Relaxed point defects in Lu2Mo4O15 (P21/c)

Each is one defect in a periodic cell, named by the atoms that it adds and removes. Nearby atoms may have rearranged, and its site needn't be the most stable one. Unless it was free, the lattice is the bulk crystal's, which may come from another functional.

One interstitial N atom (Lu8Mo16NO60, atomic moments summing to 0.8 μB), loosely relaxed in r2SCAN:
85
Lattice="-4.0483 0 -10.1052 6.7438 -9.4864 -0.008 -6.7438 -9.4864 0.008" pbc="T T T"
Mo -0.136 -6.99 -10.075
Mo -6.898 -7.053 -10.029
O -2.374 -12.78 -9.3
O -2.34 -3.256 -9.264
O -1.132 -15.402 -9.137
O -0.086 -11.107 -9.08
O -6.836 -11 -9.146
O -1.082 -5.872 -9.116
O 0.673 -8.167 -9.004
O -6.053 -8.157 -8.905
O -3.68 -16.32 -8.678
Mo -3.639 -18.056 -8.565
Mo -3.67 -8.531 -8.572
O -3.663 -6.794 -8.64
O -8.71 -8.943 -8.253
O -1.986 -8.927 -8.348
O -4.952 -13.966 -8.069
O -4.875 -4.45 -8.089
Lu -2.719 -14.454 -7.893
Lu -2.664 -4.929 -7.859
Lu -0.037 -9.601 -7.416
Lu -6.706 -9.684 -7.345
O -4.466 -9.187 -7.161
O 2.226 -9.214 -7.205
O -0.707 -13.766 -6.971
O -0.706 -4.165 -6.93
Mo 0.97 -13.449 -6.678
Mo -5.762 -13.299 -6.67
O -5.715 -11.561 -6.597
N 0.905 -11.519 -6.47
O -3.351 -12.946 -6.305
O -1.599 -10.645 -6.178
O -3.377 -3.441 -6.249
O -2.581 -15.817 -6.13
O -8.274 -10.693 -6.145
O -2.513 -6.289 -6.11
O -7.041 -8.033 -5.924
O -0.302 -8.029 -5.919
O -5.31 -5.208 -5.315
O 0.949 -11.985 -5.223
Mo -2.567 -11.755 -5.227
Mo -2.462 -2.325 -5.184
O -5.387 -14.214 -5.084
Mo -1.515 -16.657 -5.001
Mo -1.504 -7.166 -4.969
O -3.786 -10.888 -4.308
O 3.16 -10.908 -4.197
O -1.547 -12.598 -4.071
O -2.491 -8.287 -4.057
O -1.396 -3.207 -4.092
O -2.448 -17.783 -4.043
O -0.716 -15.489 -3.923
O -0.656 -6.041 -3.875
O 1.747 -7.377 -3.602
Mo -4.974 -5.703 -3.566
Mo 1.745 -5.64 -3.5
O -5.076 -7.436 -3.447
O -3.29 -5.316 -3.303
O -3.328 -14.718 -3.226
O -6.295 -9.821 -3.025
O 0.5 -9.746 -3.013
Lu -4.051 -9.292 -2.811
Lu 2.723 -9.252 -2.805
O 0.922 -14.361 -2.284
Lu -1.317 -13.971 -2.342
Lu -1.336 -4.536 -2.306
O 0.905 -5.008 -2.102
O -2.047 -10.016 -1.941
O 4.697 -9.997 -1.858
Mo -0.371 -10.376 -1.635
Mo -0.373 -0.929 -1.614
O -0.336 -12.108 -1.515
O -0.377 -2.665 -1.493
O -4.694 -10.792 -1.238
O 2.073 -10.721 -1.172
O -2.891 -13.039 -1.053
O 2.849 -7.847 -1.079
O -2.943 -3.554 -1.101
O -3.88 -7.976 -1.006
O -1.616 -15.629 -0.908
O -1.66 -6.198 -0.893
Mo -3.843 -11.902 -0.127
Mo 2.886 -11.915 -0.127
O -0.023 -9.432 -0.058
O -6.695 -9.476 -0.039

One interstitial N atom (Lu8Mo16NO60, charge +2, atomic moments summing to 0.8 μB), loosely relaxed in r2SCAN:
85
Lattice="-4.0483 0 -10.1052 6.7438 -9.4864 -0.008 -6.7438 -9.4864 0.008" pbc="T T T"
Mo -6.937 -7.125 -9.986
Mo -0.154 -7.09 -10.04
O -4.02 -0.243 -9.959
O -3.027 -13.361 -9.614
O -2.242 -3.316 -9.264
O -1.191 -15.515 -9.079
O -6.9 -10.912 -9.116
O -0.531 -11.189 -9.044
O 0.63 -8.356 -9.034
O -1.105 -6.012 -9.041
O -6.045 -8.207 -8.871
O -3.727 -16.417 -8.596
Mo -3.718 -8.475 -8.511
O -3.714 -6.752 -8.505
Mo -3.691 -18.139 -8.424
O -2.042 -8.908 -8.333
O -8.761 -8.997 -8.09
O -4.871 -4.4 -8.096
Lu -2.645 -4.923 -7.791
Lu -2.695 -14.595 -7.723
O -4.925 -14.174 -7.732
Lu -6.706 -9.688 -7.269
Lu -0.087 -9.709 -7.335
O -4.471 -9.164 -7.102
O -0.669 -13.835 -6.979
O 2.15 -9.21 -7.048
O -0.721 -4.176 -6.796
Mo 0.983 -13.343 -6.709
O -5.633 -11.573 -6.712
O 0.902 -11.606 -6.627
Mo -5.789 -13.29 -6.515
O -3.346 -3.383 -6.254
O -3.172 -13.024 -6.115
O -2.599 -15.954 -6.002
O -8.191 -10.69 -5.97
O -1.617 -10.633 -6.024
O -2.595 -6.315 -6.026
O -0.389 -8.067 -5.926
O -6.954 -8.002 -5.861
O -5.32 -4.792 -5.125
Mo -2.54 -2.267 -5.12
Mo -2.469 -11.793 -5.041
Mo -1.428 -16.686 -4.906
Mo -1.544 -7.199 -4.931
O -5.43 -13.822 -4.757
O 2.985 -10.801 -4.282
O -3.769 -10.976 -4.179
O -2.236 -17.839 -3.854
O -0.674 -15.425 -3.899
O -2.484 -8.311 -3.936
O 1.82 -7.223 -3.925
O -0.649 -6.031 -3.915
O -1.621 -3.154 -3.906
O -1.352 -12.481 -3.826
O -5.122 -7.43 -3.522
Mo -4.998 -5.683 -3.519
Mo 1.799 -5.542 -3.443
O -3.309 -5.397 -3.216
O -3.276 -14.656 -3.101
O 0.289 -9.385 -3.053
Lu 2.614 -9.027 -3.052
O -6.442 -9.841 -2.871
Lu -4.111 -9.289 -2.816
Lu -1.332 -4.669 -2.302
O 0.941 -14.413 -2.169
Lu -1.274 -14.03 -2.222
O 0.911 -5.212 -1.986
O -1.971 -10.259 -1.842
O 1.954 -10.511 -1.566
Mo -0.261 -10.218 -1.636
O 4.59 -10.421 -1.471
O -0.271 -2.84 -1.447
Mo -0.285 -1.116 -1.445
O -4.765 -10.841 -1.252
O 2.886 -7.849 -1.181
O -2.92 -3.536 -1.105
O -2.735 -12.956 -0.973
O 0.046 -12.063 -0.982
O -3.883 -8.084 -0.978
O -1.617 -15.669 -0.787
O -1.724 -6.239 -0.843
Mo 3.169 -11.497 -0.616
N 1.207 -12.377 -0.231
O -0.001 -9.196 -0.179
Mo -3.807 -11.881 -0.107

One interstitial Cl atom (ClLu8Mo16O60, charge -1), loosely relaxed in r2SCAN:
85
Lattice="-4.0483 0 -10.1052 6.7438 -9.4864 -0.008 -6.7438 -9.4864 0.008" pbc="T T T"
Mo -6.91 -7.114 -9.991
Mo -0.07 -7.024 -9.98
O -3.959 -0.089 -10.04
O -2.245 -13.033 -9.363
O -2.52 -3.497 -9.415
Cl -4.362 -11.068 -9.138
O -0.109 -11.177 -9.032
O -6.056 -8.318 -8.994
O -1.044 -5.945 -9.001
O -7.243 -11.144 -8.891
O 0.719 -8.253 -8.943
O -7.814 -6.054 -8.937
O -3.683 -16.348 -8.578
Mo -3.64 -8.576 -8.616
O -3.632 -6.823 -8.574
Mo -3.634 -18.088 -8.466
O -1.957 -8.992 -8.327
O -8.705 -8.926 -8.136
O -4.934 -14.01 -7.97
O -4.94 -4.464 -7.997
Lu -2.684 -14.502 -7.794
Lu -2.699 -4.992 -7.813
Lu -6.626 -9.712 -7.298
Lu -0.012 -9.715 -7.35
O 2.245 -9.242 -7.096
O -4.476 -9.048 -7.113
O -0.707 -13.718 -6.881
O -0.705 -4.217 -6.884
Mo -5.77 -13.338 -6.592
Mo 0.967 -13.315 -6.612
O -5.725 -11.601 -6.474
O 0.978 -11.579 -6.502
O -3.332 -12.953 -6.261
O -3.323 -3.415 -6.258
O -1.576 -10.654 -6.072
O -2.553 -15.826 -6
O -8.253 -10.648 -6.013
O -2.554 -6.291 -6
O -7.018 -8.043 -5.877
O -0.304 -8.033 -5.943
Mo -2.505 -11.82 -5.154
Mo -2.477 -2.311 -5.134
O -5.358 -14.237 -5.005
O -5.354 -4.754 -5.034
Mo -1.466 -16.69 -4.908
Mo -1.489 -7.206 -4.942
O -1.44 -12.738 -4.105
O -3.692 -11.003 -4.143
O 3.087 -10.952 -4.145
O -1.422 -3.233 -4.062
O -2.397 -17.828 -3.961
O -2.428 -8.356 -4.012
O -0.639 -15.535 -3.824
O -0.638 -6.088 -3.842
O -4.977 -7.425 -3.557
O 1.808 -7.398 -3.579
Mo -4.961 -5.689 -3.457
Mo 1.804 -5.668 -3.437
O -3.28 -5.31 -3.203
O -3.28 -14.724 -3.13
O -6.258 -9.734 -2.938
O 0.516 -9.728 -2.937
Lu -3.987 -9.308 -2.747
Lu 2.72 -9.282 -2.726
Lu -1.288 -4.57 -2.283
Lu -1.258 -13.963 -2.234
O 0.967 -14.534 -2.059
O 0.933 -5.059 -2.049
O 4.732 -10.014 -1.787
O -0.307 -12.071 -1.7
O -2.014 -9.939 -1.749
Mo -0.331 -0.93 -1.559
Mo -0.318 -10.309 -1.498
O -0.323 -2.67 -1.538
O -4.686 -10.85 -1.228
O 2.066 -10.762 -1.109
O 2.973 -7.825 -1.067
O -2.851 -3.508 -1.138
O -3.973 -7.929 -0.988
O -2.815 -13.045 -0.916
O -1.55 -15.61 -0.763
O -1.718 -6.178 -0.835
O 0.217 -8.79 -0.395
Mo -3.968 -12.018 -0.08
Mo 2.913 -11.981 -0.115

One interstitial Cl atom (ClLu8Mo16O60, charge +1), loosely relaxed in r2SCAN:
85
Lattice="-4.0483 0 -10.1052 6.7438 -9.4864 -0.008 -6.7438 -9.4864 0.008" pbc="T T T"
Mo -7.089 -7.151 -10.038
Mo -0.113 -7.054 -10.006
Cl -5.338 -5.034 -9.54
O -2.387 -12.816 -9.305
O -1.389 -15.537 -9.198
O -2.318 -3.311 -9.229
O -0.082 -11.185 -9.052
O -6.89 -10.973 -9.118
O 0.65 -8.29 -8.962
O -0.999 -5.924 -9.002
O -6.152 -8.123 -8.888
Mo -3.714 -18.094 -8.485
O -3.833 -16.356 -8.469
Mo -3.647 -8.601 -8.532
O -3.572 -6.863 -8.499
O -1.99 -9.083 -8.317
O -8.765 -8.908 -8.192
O -4.725 -4.218 -8.121
O -4.991 -13.918 -8.018
Lu -2.789 -14.458 -7.877
Lu -2.548 -4.97 -7.785
Lu -6.759 -9.682 -7.32
Lu -0.046 -9.718 -7.34
O 2.2 -9.363 -7.15
O -4.515 -9.241 -7.162
O -0.538 -13.714 -7.114
O -0.721 -4.167 -6.811
Mo -5.771 -13.278 -6.591
Mo 1.02 -13.224 -6.567
O -5.758 -11.544 -6.52
O -3.325 -12.965 -6.282
O 0.871 -11.546 -6.265
O -3.474 -3.444 -6.24
O -2.45 -15.723 -6.078
O -1.631 -10.657 -6.082
O -1.63 -1.178 -6.137
O -0.353 -8.027 -5.953
O -2.599 -6.287 -6.007
O -7.018 -8.048 -5.853
Mo -2.543 -11.822 -5.155
Mo -2.567 -2.288 -5.173
O 1.247 -14.219 -5.068
O -5.361 -14.179 -5.01
Mo -1.476 -16.647 -4.94
Mo -1.526 -7.187 -4.942
O -3.784 -11.026 -4.206
O 3.046 -10.905 -4.172
O -1.458 -12.695 -4.073
O 4.247 -8.266 -4.058
O -1.47 -3.157 -4.113
O -2.478 -8.327 -4.015
O -0.698 -6.025 -3.871
O -0.644 -15.528 -3.81
O 1.699 -7.36 -3.551
O -5.003 -7.403 -3.481
Mo -5.056 -5.669 -3.446
Mo 1.731 -5.625 -3.429
O -3.388 -5.207 -3.304
O -3.336 -14.735 -3.127
O -6.315 -9.758 -2.998
O 0.47 -9.749 -3
Lu -4.071 -9.353 -2.83
Lu 2.688 -9.216 -2.76
Lu -1.399 -4.477 -2.354
Lu -1.322 -14.003 -2.244
O 0.84 -4.994 -2.064
O 0.927 -14.523 -2.022
O -2.067 -10.06 -1.922
O 4.673 -9.919 -1.832
Mo -0.383 -10.382 -1.613
Mo -0.401 -0.882 -1.594
O -0.31 -12.119 -1.514
O -0.442 -2.618 -1.525
O 3.692 -12.931 -1.233
O -4.728 -10.865 -1.248
O 2.009 -10.638 -1.089
O -1.954 -6.25 -1.087
O -2.859 -13.053 -0.984
O -4.03 -8.154 -0.951
O 2.818 -7.819 -1.021
O -1.592 -15.694 -0.833
Mo -3.858 -11.919 -0.103
Mo 2.839 -11.89 -0.121
O -6.692 -9.482 0
O -0.093 -9.383 -0.047

One interstitial Cl atom (ClLu8Mo16O60, charge +3), loosely relaxed in r2SCAN:
85
Lattice="-4.0483 0 -10.1052 6.7438 -9.4864 -0.008 -6.7438 -9.4864 0.008" pbc="T T T"
Cl -0.177 -10.344 -10.025
Mo -6.885 -7.09 -9.973
Mo -0.052 -6.932 -9.976
O -4.034 -0.149 -9.85
O -0.57 -11.794 -9.735
O -2.678 -13.177 -9.574
O -2.265 -3.215 -9.186
O -6.822 -10.95 -9.099
O -1.05 -5.814 -9.083
O -7.829 -5.984 -9.017
O -5.996 -8.21 -8.893
O 0.719 -8.094 -8.834
O -3.62 -16.297 -8.56
O -3.551 -6.87 -8.57
Mo -3.573 -8.595 -8.512
Mo -3.61 -18.013 -8.355
O -1.893 -9.044 -8.25
O -4.863 -4.464 -8.209
O -8.676 -8.918 -8.129
O -4.914 -14.008 -7.891
Lu -2.639 -4.942 -7.8
Lu -2.646 -14.455 -7.747
Lu -6.667 -9.648 -7.245
Lu 0.066 -9.499 -7.129
O -4.402 -9.199 -7.108
O -0.614 -13.686 -7.046
O 1.001 -11.504 -6.969
Mo 1.054 -13.255 -6.86
O 2.298 -9.039 -6.919
O -0.714 -4.201 -6.813
Mo -5.776 -13.289 -6.564
O -5.715 -11.551 -6.576
O -3.206 -12.832 -6.262
O -3.423 -3.394 -6.275
O -8.281 -10.669 -6.066
O -2.552 -6.311 -6.052
O -2.523 -15.802 -5.945
O -1.474 -10.529 -5.946
O -7.03 -8.032 -5.778
O -0.247 -7.926 -5.766
O -5.373 -4.833 -5.268
Mo -2.56 -2.258 -5.161
Mo -2.497 -11.681 -5.112
O -5.299 -14.067 -4.933
Mo -1.51 -7.094 -4.877
Mo -1.459 -16.643 -4.83
O -3.77 -10.852 -4.205
O 3.009 -10.808 -4.243
O -1.483 -12.545 -3.956
O -1.571 -3.137 -4.004
O -2.429 -8.214 -3.885
O -0.637 -5.914 -3.873
O -2.368 -17.762 -3.827
O -0.585 -15.446 -3.789
Mo -5.029 -5.655 -3.676
O -5.094 -7.39 -3.598
O 1.721 -7.318 -3.556
O -3.341 -5.392 -3.466
Mo 1.784 -5.578 -3.406
O -3.273 -14.738 -3.095
O 0.323 -9.598 -2.973
O -6.516 -9.77 -2.841
Lu -4.035 -9.196 -2.803
Lu 2.643 -9.166 -2.812
O 1.069 -14.124 -2.256
Lu -1.327 -13.964 -2.272
Lu -1.356 -4.579 -2.304
O 0.917 -4.953 -2.027
O -2.121 -10.12 -1.794
Mo -0.412 -10.348 -1.595
O 1.925 -10.94 -1.515
O -3.306 -3.862 -1.506
O -0.234 -12.153 -1.434
O -0.46 -2.737 -1.373
O 4.658 -10.093 -1.337
Mo -0.042 -1.065 -1.35
O -4.816 -10.765 -1.212
O -2.875 -12.985 -0.973
Mo 1.914 -12.676 -1.038
O -3.914 -7.988 -0.957
O 2.989 -7.841 -1.011
O -1.694 -6.208 -0.875
O -1.51 -15.568 -0.77
Mo -3.809 -11.857 -0.053
O 0.073 -9.449 -0.071

One interstitial Cl atom (ClLu8Mo16O60, charge +5), loosely relaxed in r2SCAN:
85
Lattice="-4.0483 0 -10.1052 6.7438 -9.4864 -0.008 -6.7438 -9.4864 0.008" pbc="T T T"
Mo -6.955 -7.127 -10.001
Mo -0.112 -7.003 -10.049
O -4.068 -0.169 -9.921
O -2.481 -13.117 -9.472
O -0.025 -11.183 -9.411
O -2.202 -3.227 -9.191
O -1.232 -15.533 -9.1
O -6.818 -10.894 -9.094
O -1.061 -5.902 -9.094
O 0.616 -8.301 -9.01
O -6.045 -8.203 -8.884
Mo -3.685 -8.564 -8.475
O -3.596 -6.845 -8.531
Mo -3.692 -18.074 -8.357
O -3.759 -16.35 -8.443
O -2.016 -9.09 -8.311
O -4.84 -4.419 -8.211
O -8.755 -8.95 -8.111
O -4.87 -13.955 -7.937
Lu -2.624 -4.946 -7.787
Lu -2.664 -14.542 -7.678
Lu -6.726 -9.632 -7.207
Lu -0.043 -9.607 -7.215
O -0.586 -13.828 -7.022
O 2.197 -9.161 -6.965
O -4.469 -9.127 -7.036
O -0.68 -4.196 -6.863
Mo 1.059 -13.308 -6.828
O 0.926 -11.573 -6.84
Mo -5.754 -13.253 -6.61
O -5.711 -11.52 -6.629
O -3.418 -3.389 -6.273
O -3.183 -12.885 -6.248
O -8.304 -10.648 -5.984
O -2.577 -6.283 -6.015
O -1.546 -10.538 -5.94
O -0.271 -7.937 -5.906
O -2.521 -15.76 -5.846
O -7.019 -7.953 -5.81
O -5.307 -4.843 -5.196
Mo -2.499 -11.73 -5.091
Mo -2.604 -2.26 -5.125
O -5.305 -13.959 -4.928
Mo -1.476 -7.113 -4.932
Mo -1.404 -16.605 -4.8
O -3.801 -10.941 -4.196
O 2.933 -10.85 -4.182
O -1.638 -3.173 -3.986
O -1.442 -12.55 -3.927
O -2.364 -8.25 -3.922
O -0.638 -5.924 -3.905
O -2.297 -17.765 -3.845
O -4.998 -7.43 -3.804
O 1.751 -7.226 -3.762
O -0.482 -15.456 -3.703
Mo -5.023 -5.719 -3.659
Mo 1.804 -5.502 -3.456
O -3.382 -5.367 -3.279
O -3.256 -14.676 -3.094
Lu 2.611 -9.033 -3.018
O 0.389 -9.533 -2.888
Lu -4.002 -9.211 -2.905
O -6.497 -9.687 -2.82
Lu -1.316 -13.973 -2.263
Lu -1.332 -4.599 -2.304
O 0.914 -4.952 -2.057
O 1.088 -14.252 -2.048
O -2.161 -10.173 -1.859
Mo -0.46 -10.284 -1.59
O -0.01 -12.062 -1.512
O 4.516 -10.108 -1.454
O -0.506 -2.692 -1.445
Mo 0.14 -1.098 -1.371
O 3.504 -13.199 -1.286
O -4.748 -10.855 -1.287
O 2.229 -10.86 -1.132
O 2.9 -7.849 -1.126
Mo 1.849 -12.851 -1.013
O -3.927 -8.057 -1.019
O -2.7 -12.997 -0.853
O -1.778 -6.199 -0.868
O -1.557 -15.633 -0.809
Cl 3.585 -10.213 -0.289
O -0.038 -9.448 -0.064
Mo -3.728 -11.881 -0.03

One interstitial Cl atom (ClLu8Mo16O60, atomic moments summing to 0.9 μB), loosely relaxed in r2SCAN:
85
Lattice="-4.0483 0 -10.1052 6.7438 -9.4864 -0.008 -6.7438 -9.4864 0.008" pbc="T T T"
O -4.045 -9.553 -10.073
Mo -0.206 -7.072 -10.001
Mo -6.894 -7.044 -9.987
O -2.387 -3.636 -9.486
O -2.421 -12.783 -9.274
O -0.175 -11.06 -9.078
O -1.122 -15.417 -9.049
O -7.036 -11.137 -9.05
O 0.642 -8.259 -8.98
O -1.135 -6.009 -8.971
O -6.064 -8.232 -8.934
Mo -3.635 -18.007 -8.642
O -3.729 -16.276 -8.625
O -3.707 -6.868 -8.583
Cl -3.662 -1.831 -8.589
Mo -3.68 -8.607 -8.495
O -8.685 -8.798 -8.328
O -2 -8.977 -8.215
O -4.974 -13.939 -8.037
O -4.971 -4.529 -7.928
Lu -2.726 -14.428 -7.84
Lu -2.734 -5.027 -7.76
Lu -6.786 -9.691 -7.334
Lu 0.025 -9.703 -7.327
O 2.257 -9.177 -7.234
O -4.529 -9.243 -7.108
O -0.753 -13.69 -6.877
O -0.746 -4.215 -6.908
Mo -5.811 -13.306 -6.642
Mo 0.923 -13.332 -6.572
O -5.798 -11.569 -6.562
O 0.975 -11.593 -6.495
O -3.382 -12.924 -6.259
O -2.588 -15.774 -6.069
O -1.572 -10.667 -6.091
O -3.357 -3.547 -6.131
O -1.626 -1.191 -6.112
O -2.577 -6.384 -6.021
O -7.083 -8.038 -5.916
O -0.277 -8.046 -5.884
Mo -2.524 -11.803 -5.164
O -5.405 -14.215 -5.057
Mo -2.538 -2.321 -5.127
Mo -1.544 -16.67 -4.97
O 1.302 -14.231 -4.978
Mo -1.481 -7.207 -4.915
O -3.709 -10.947 -4.189
O 2.998 -10.949 -4.188
O -1.463 -12.689 -4.069
O 4.226 -8.317 -4.072
O -2.408 -8.344 -3.963
O -1.449 -3.142 -4.011
O -0.712 -15.564 -3.844
O -0.689 -6.016 -3.845
O -5.006 -7.421 -3.575
O 1.696 -7.369 -3.559
Mo 1.729 -5.632 -3.476
Mo -4.99 -5.686 -3.424
O -3.335 -14.741 -3.201
O -3.322 -5.273 -3.156
O -6.296 -9.812 -3.085
O 0.426 -9.738 -2.968
Lu -4.041 -9.28 -2.784
Lu 2.666 -9.259 -2.796
Lu -1.321 -14.038 -2.296
Lu -1.325 -4.488 -2.24
O 0.902 -4.963 -2.087
O 0.893 -14.574 -2.034
O 4.676 -9.936 -1.906
O -2.072 -10.051 -1.812
Mo -0.386 -10.421 -1.579
Mo -0.385 -0.825 -1.646
O -0.336 -12.161 -1.529
O -0.402 -2.566 -1.474
O -4.75 -10.772 -1.208
O 2.039 -10.771 -1.211
O -2.896 -12.952 -1.12
O -3.861 -7.885 -1.049
O 2.769 -7.903 -1.021
O -2.934 -3.56 -1.02
O -1.742 -15.625 -0.826
O -1.643 -6.15 -0.798
O 0.08 -18.536 -0.316
Mo -3.944 -11.965 -0.157
Mo 2.84 -11.921 -0.105

One interstitial Cl atom (ClLu8Mo16O60, charge +2, atomic moments summing to 0.8 μB), loosely relaxed in r2SCAN:
85
Lattice="-4.0483 0 -10.1052 6.7438 -9.4864 -0.008 -6.7438 -9.4864 0.008" pbc="T T T"
Mo -6.863 -7.043 -9.981
Mo -0.104 -7.018 -9.966
O -2.828 -13.218 -9.588
Cl -0.125 -10.599 -9.527
O -0.752 -12.026 -9.418
O -2.326 -3.254 -9.226
O -6.845 -10.984 -9.093
O -7.838 -5.956 -9.022
O -1.036 -5.884 -9.024
O -5.994 -8.195 -8.919
O 0.674 -8.229 -8.872
O -3.652 -16.327 -8.583
Mo -3.602 -18.058 -8.5
Mo -3.594 -8.537 -8.457
O -3.616 -6.807 -8.549
O -8.666 -8.936 -8.247
O -4.908 -4.415 -8.188
O -1.92 -8.913 -8.115
O -4.949 -14.036 -7.878
Lu -2.684 -14.478 -7.762
Lu -2.648 -4.907 -7.816
Lu -6.695 -9.67 -7.295
O -4.453 -9.156 -7.076
O 2.335 -9.174 -7.073
O -0.651 -13.721 -6.984
Lu 0.102 -9.492 -7.042
Mo 1.018 -13.288 -6.795
O 0.965 -11.541 -6.77
O -0.734 -4.162 -6.806
Mo -5.79 -13.282 -6.556
O -5.71 -11.543 -6.563
O -3.233 -12.85 -6.281
O -3.428 -3.408 -6.265
O -8.311 -10.649 -6.083
O -2.522 -15.737 -5.962
O -1.471 -10.557 -5.952
O -2.527 -6.274 -6.032
O -7.041 -7.994 -5.865
O -0.202 -7.874 -5.729
O -5.349 -4.903 -5.26
Mo -2.582 -2.248 -5.174
Mo -2.455 -11.747 -5.12
Mo -1.445 -16.609 -4.884
O -5.334 -14.084 -4.932
Mo -1.497 -7.064 -4.852
O 2.958 -10.828 -4.266
O -3.678 -10.927 -4.166
O -2.424 -17.729 -3.981
O -1.413 -12.641 -4.011
O -1.591 -3.115 -4.009
O -2.423 -8.214 -3.913
O -0.563 -15.481 -3.763
O -0.65 -5.895 -3.807
O -5.032 -7.39 -3.588
Mo -5.003 -5.671 -3.644
O 1.743 -7.319 -3.511
Mo 1.782 -5.581 -3.395
O -3.331 -5.343 -3.406
O -3.27 -14.729 -3.133
O -6.222 -9.766 -3.019
O 0.425 -9.6 -2.922
Lu -4.021 -9.267 -2.763
Lu 2.737 -9.196 -2.78
Lu -1.349 -13.982 -2.252
Lu -1.312 -4.488 -2.255
O 1.072 -14.127 -2.223
O 0.943 -4.944 -2.004
O 4.772 -9.854 -1.938
O -2.034 -10.043 -1.795
Mo -0.352 -10.319 -1.553
Mo -0.329 -0.86 -1.616
O -0.217 -12.134 -1.484
O -0.467 -2.597 -1.462
O 2.002 -10.969 -1.39
O -3.286 -3.853 -1.366
O -4.715 -10.758 -1.187
O -2.868 -12.989 -1.011
Mo 1.872 -12.709 -1.012
O -3.863 -7.904 -1.007
O 2.874 -7.891 -0.958
O -1.589 -15.658 -0.806
O -1.652 -6.135 -0.834
Mo -3.847 -11.873 -0.082
O -6.722 -9.459 0.008
O 0.129 -9.459 0.001

One interstitial Cl atom (ClLu8Mo16O60, charge +4, atomic moments summing to 0.9 μB), loosely relaxed in r2SCAN:
85
Lattice="-4.0483 0 -10.1052 6.7438 -9.4864 -0.008 -6.7438 -9.4864 0.008" pbc="T T T"
O 2.67 -9.527 -9.99
Mo -6.93 -7.09 -9.998
Mo -0.088 -6.972 -9.999
O -2.496 -12.932 -9.506
O 0.342 -11.09 -9.164
O -1.173 -15.452 -9.109
O -6.743 -10.969 -9.107
O -1.102 -5.844 -9.149
O -2.228 -3.181 -9.138
O -6.049 -8.185 -8.889
O 0.676 -8.133 -8.844
O -3.57 -6.882 -8.552
O -3.669 -16.304 -8.471
Mo -3.592 -8.608 -8.526
Mo -3.64 -18.029 -8.388
O -1.915 -9.094 -8.306
O -8.707 -8.954 -8.189
O -4.846 -4.369 -8.186
O -4.891 -13.934 -7.985
Lu -2.65 -14.434 -7.768
Lu -2.648 -4.953 -7.794
Lu -6.695 -9.65 -7.243
Lu 0.043 -9.603 -7.124
O -4.423 -9.22 -7.13
O -0.614 -13.699 -7.046
O 2.281 -9.143 -6.983
O -0.686 -4.23 -6.875
Mo 1.052 -13.294 -6.782
Mo -5.759 -13.287 -6.617
O -5.74 -11.551 -6.567
O 0.998 -11.559 -6.626
O -3.244 -12.859 -6.266
O -3.396 -3.459 -6.219
O -8.311 -10.683 -6.085
O -1.542 -10.543 -5.957
O -2.552 -6.323 -6.046
O -2.473 -15.745 -5.945
O -7.052 -8.046 -5.77
O -0.233 -7.941 -5.824
O -5.358 -4.939 -5.248
Mo -2.521 -11.722 -5.112
Mo -2.568 -2.269 -5.149
O -5.307 -14.106 -4.993
Mo -1.479 -7.111 -4.908
Mo -1.463 -16.639 -4.827
O -3.79 -10.918 -4.182
O 2.973 -10.836 -4.241
O -1.478 -12.59 -3.981
O -1.569 -3.116 -3.979
O 4.312 -8.263 -3.881
O -2.386 -8.241 -3.91
O -0.669 -5.9 -3.885
O -0.55 -15.497 -3.731
O -5.045 -7.432 -3.666
O 1.653 -7.302 -3.57
Mo -5.045 -5.709 -3.643
Mo 1.747 -5.561 -3.436
O -3.387 -5.355 -3.347
O -3.304 -14.746 -3.114
O 0.28 -9.64 -3
O -6.515 -9.78 -2.874
Lu -3.985 -9.207 -2.851
Lu 2.555 -9.157 -2.917
Lu -1.365 -13.996 -2.288
Lu -1.381 -4.555 -2.292
O 1.046 -14.175 -2.164
O 0.886 -4.909 -2.065
O -2.155 -10.15 -1.801
Mo -0.447 -10.358 -1.602
O 1.896 -10.941 -1.466
O 3.465 -13.144 -1.351
O -0.28 -12.171 -1.446
O 4.598 -10.198 -1.431
O -0.456 -2.717 -1.374
Mo 0.113 -1.091 -1.377
O -4.761 -10.795 -1.231
Mo 1.811 -12.705 -1.086
O -3.926 -8.01 -0.999
O 2.995 -7.953 -1.035
O -2.868 -13.056 -0.92
O -1.739 -6.193 -0.883
O -1.542 -15.614 -0.784
Cl 3.848 -10.177 -0.097
O 0.021 -9.425 -0.104
Mo -3.752 -11.884 -0.022
